Relaxed surfaces of ZnZr4N3 (P63/mmc)

Miller indices refer to the conventional cell with roughly a = 3.3 Å, c = 24.6 Å. A slab's termination, or an adsorbate's site, needn't be the most stable one. Unless it was free, the lattice is the bulk crystal's, which may come from another functional.

A (0001) slab (6 N, 2 Zn and 8 Zr atoms), relaxed in r2SCAN with the first 9 atoms held:
16
Lattice="3.2584 0 0 -1.6292 2.8219 0 0 0 37.3294" pbc="T T F"
Zr 1.629 0.941 12.285
N 0 0 13.645
Zr 0 1.881 15.006
N 1.629 0.941 16.284
Zr 0 0 17.539
Zn 0 1.881 19.791
Zr 0 0 22.043
N 1.629 0.941 23.297
Zr 0 1.881 24.575
Zn 1.629 0.941 7.591
Zr 0 0 9.725
N 0 1.881 11.007
N 0 0 25.947
Zr 1.629 0.941 27.302
N 0 1.881 28.555
Zr 0 0 29.841

A (10-10) slab (24 N, 8 Zn and 32 Zr atoms), relaxed in r2SCAN:
64
Lattice="3.2584 0 0 0 24.5815 0 0 0 30.9905" pbc="T T F"
Zr 1.629 16.154 8.695
Zr 1.629 20.718 8.695
N 0 14.812 9.382
Zn 0 18.436 9.381
N 0 22.061 9.382
Zr 1.629 13.638 10.442
Zr 1.629 23.234 10.442
N 0 0.045 11.302
N 0 12.245 11.302
Zr 0 16.143 11.31
Zr 0 20.73 11.31
Zn 1.629 18.436 11.494
N 1.629 14.843 12.225
N 1.629 22.029 12.225
Zr 1.629 1.267 12.313
Zr 1.629 11.024 12.313
N 0 2.643 13.083
N 0 9.648 13.083
Zr 0 13.651 13.227
Zr 0 23.221 13.227
Zn 0 18.436 13.504
N 1.629 0.039 14.041
N 1.629 12.252 14.041
Zr 1.629 3.849 14.066
Zr 1.629 8.442 14.066
Zr 1.629 16.168 14.077
Zr 1.629 20.704 14.077
Zn 0 6.145 15.031
Zr 0 1.346 15.058
Zr 0 10.945 15.058
N 0 14.979 15.094
N 0 21.893 15.094
N 1.629 2.688 15.897
N 1.629 9.602 15.897
Zr 1.629 13.636 15.932
Zr 1.629 23.236 15.932
Zn 1.629 18.436 15.96
Zr 0 3.878 16.914
Zr 0 8.413 16.914
N 0 12.33 16.95
Zr 0 16.14 16.925
Zr 0 20.733 16.925
N 0 24.543 16.95
Zn 1.629 6.145 17.487
Zr 1.629 1.36 17.764
Zr 1.629 10.93 17.764
N 1.629 14.933 17.907
N 1.629 21.939 17.907
Zr 0 13.558 18.677
Zr 0 23.315 18.677
N 0 2.552 18.765
N 0 9.739 18.765
Zn 0 6.145 19.496
Zr 1.629 3.852 19.681
Zr 1.629 8.439 19.681
N 1.629 12.336 19.689
N 1.629 24.536 19.689
Zr 0 1.348 20.549
Zr 0 10.943 20.549
N 1.629 2.521 21.609
Zn 1.629 6.145 21.609
N 1.629 9.77 21.609
Zr 0 3.863 22.296
Zr 0 8.427 22.296

A (10-11) slab (24 N, 8 Zn and 32 Zr atoms), relaxed in r2SCAN with the first 42 atoms held:
64
Lattice="3.2584 0 0 1.6292 24.743 0 0 0 31.0966" pbc="T T F"
N 1.629 14.081 11.773
N 3.258 23.778 11.939
N 3.258 8.731 12.105
Zr 3.258 12.704 12.561
N 1.629 21.048 12.572
Zr 1.629 7.377 12.897
Zr 3.258 0.279 13.028
Zn 3.258 17.458 13.107
N 1.629 11.245 13.341
Zn 3.258 5.033 13.574
Zr 3.258 22.211 13.653
Zr 1.629 15.113 13.785
N 1.629 1.442 14.109
Zr 3.258 9.786 14.12
Zr 1.629 19.588 14.298
N 3.258 13.76 14.576
N 1.629 23.456 14.742
N 1.629 8.409 14.909
Zr 3.258 2.581 15.186
Zr 1.629 12.382 15.365
N 3.258 20.727 15.376
Zr 3.258 7.055 15.7
Zr 3.258 24.7 15.832
Zn 1.629 17.136 15.91
N 3.258 10.923 16.144
Zn 1.629 4.711 16.378
Zr 1.629 21.889 16.456
Zr 3.258 14.791 16.588
N 3.258 1.12 16.912
Zr 1.629 9.464 16.923
Zr 3.258 19.266 17.102
N 1.629 13.438 17.379
N 3.258 23.134 17.546
N 3.258 8.087 17.712
Zr 1.629 2.259 17.99
Zr 3.258 12.061 18.168
N 1.629 20.405 18.179
Zr 1.629 6.734 18.503
Zr 1.629 24.378 18.635
N 1.629 10.601 18.947
Zn 3.258 4.389 19.181
Zr 3.258 21.568 19.259
Zr 1.629 15.641 8.338
N 3.258 14.261 8.902
Zr 1.629 20.247 8.877
Zn 3.258 17.897 9.036
N 3.258 21.471 9.726
Zr 1.629 12.984 9.86
N 3.258 11.494 10.556
Zr 1.629 22.512 10.944
Zr 3.258 15.393 10.957
Zn 1.629 17.689 10.998
Zr 1.629 10.185 11.452
Zr 3.258 19.931 11.487
Zr 3.258 9.142 19.622
N 1.629 0.76 19.705
N 1.629 22.71 20.357
N 1.629 7.845 20.581
Zr 3.258 1.923 20.79
Zr 3.258 6.518 21.203
Zr 3.258 24.033 21.329
Zn 1.629 4.169 21.737
N 3.258 0.35 22.552
Zr 1.629 1.558 23.316

A (10-12) slab (24 N, 8 Zn and 32 Zr atoms), relaxed in r2SCAN with the first 38 atoms held:
64
Lattice="3.2584 0 0 0 25.2211 0 0 0 30.4939" pbc="T T F"
Zr 0 14.511 11.993
Zr 0 24.442 12.343
N 0 7.723 12.365
N 1.629 13.078 12.629
Zr 1.629 21.58 12.651
Zr 1.629 6.29 13.001
Zr 0 18.901 13.001
Zr 0 11.621 13.26
Zn 0 3.885 13.413
N 1.629 0.257 13.546
N 1.629 10.085 13.872
N 0 22.695 13.872
N 1.629 19.913 14.198
Zn 0 16.285 14.33
Zr 0 8.548 14.484
Zr 0 1.269 14.743
Zr 1.629 13.879 14.743
N 1.629 7.092 15.115
Zr 1.629 23.811 15.093
N 0 12.446 15.379
Zr 0 20.948 15.401
Zr 0 5.659 15.751
Zr 1.629 18.269 15.751
Zr 1.629 10.99 16.01
Zn 1.629 3.253 16.164
N 0 24.846 16.296
N 0 9.453 16.622
N 1.629 22.064 16.622
N 0 19.281 16.948
Zn 1.629 15.653 17.08
Zr 1.629 7.917 17.234
Zr 1.629 0.637 17.493
Zr 0 13.248 17.493
Zr 0 23.18 17.843
N 0 6.46 17.865
N 1.629 11.815 18.129
Zr 1.629 20.317 18.151
Zr 1.629 5.027 18.501
Zr 0 20.191 7.787
N 1.629 21.309 8.677
Zn 0 17.401 9.089
Zr 1.629 14.989 9.33
N 0 13.603 9.811
Zr 0 22.227 10.012
Zr 1.629 19.552 10.249
Zr 1.629 12.209 10.618
N 0 10.644 11.14
N 1.629 23.428 11.134
Zn 1.629 16.928 11.528
N 0 20.587 11.462
Zr 1.629 9.246 11.876
Zr 0 10.292 18.617
Zn 0 2.61 18.966
N 1.629 24.172 19.032
N 1.629 8.894 19.354
N 0 21.331 19.36
Zr 0 7.329 19.876
Zr 0 25.207 20.245
Zr 1.629 22.532 20.482
N 1.629 5.935 20.683
Zr 0 4.549 21.164
Zn 1.629 2.137 21.405
N 0 23.45 21.816
Zr 1.629 24.569 22.707
